Relaxed point defects in SnCa4Se5 (I4/m)

Each is one defect in a periodic cell, named by the atoms that it adds and removes. Nearby atoms may have rearranged, and its site needn't be the most stable one. Unless it was free, the lattice is the bulk crystal's, which may come from another functional.

One Se vacancy (Ca24Se29Sn6), relaxed in r2SCAN+rVV10:
59
Lattice="0 -9.3958 -5.9299 -9.3958 9.3958 0 0 18.7917 -5.9299" pbc="T T T"
Se -4.699 14.093 -11.858
Sn -9.393 18.794 -11.54
Ca -0.962 2.788 -8.906
Se -1.823 5.672 -8.899
Se -5.66 7.547 -8.898
Ca -2.871 8.41 -8.897
Ca -6.608 10.345 -8.906
Se -3.727 11.226 -8.898
Ca -0.984 12.265 -8.894
Se -7.549 13.133 -8.899
Sn -4.698 14.094 -8.895
Se -1.847 15.054 -8.89
Ca -8.412 15.923 -8.896
Se -5.669 16.962 -8.891
Ca -6.525 19.778 -8.893
Sn -0.003 9.393 -6.249
Se -2.852 8.438 -5.955
Se -0.959 12.25 -5.951
Se -8.44 15.938 -5.953
Se -6.541 19.747 -5.951
Se -0.956 -6.543 -5.906
Ca -1.879 -3.731 -5.931
Ca -5.659 -1.875 -5.93
Se -2.859 -0.958 -5.926
Sn 0 0 -5.93
Se -6.544 0.958 -5.905
Ca -3.731 1.879 -5.931
Se -0.957 2.859 -5.932
Ca -7.519 3.737 -5.926
Se -4.698 4.698 -5.93
Ca -1.877 5.659 -5.934
Se -8.439 6.537 -5.928
Ca -5.665 7.517 -5.929
Se -6.537 10.353 -5.934
Ca -3.737 11.271 -5.929
Ca -7.517 13.127 -5.929
Se -4.697 14.095 -5.932
Ca -1.877 15.061 -5.925
Ca -5.665 16.913 -5.93
Se -2.855 17.836 -5.909
Ca -3.731 20.671 -5.929
Ca -7.519 22.522 -5.935
Se -8.437 25.334 -5.909
Ca -2.787 -0.949 -2.953
Se -3.736 1.848 -2.962
Ca -0.945 2.791 -2.954
Se -7.573 3.724 -2.961
Sn -4.685 4.716 -2.966
Se -1.849 5.641 -2.965
Ca -8.434 6.608 -2.953
Se -5.642 7.554 -2.965
Ca -2.791 8.442 -2.976
Se -0.001 9.397 -3.021
Ca -6.605 10.35 -2.954
Se -3.754 11.237 -2.965
Se -7.547 13.151 -2.965
Sn -4.711 14.076 -2.964
Ca -8.451 16.001 -2.975
Se 0.001 -0.001 -2.909
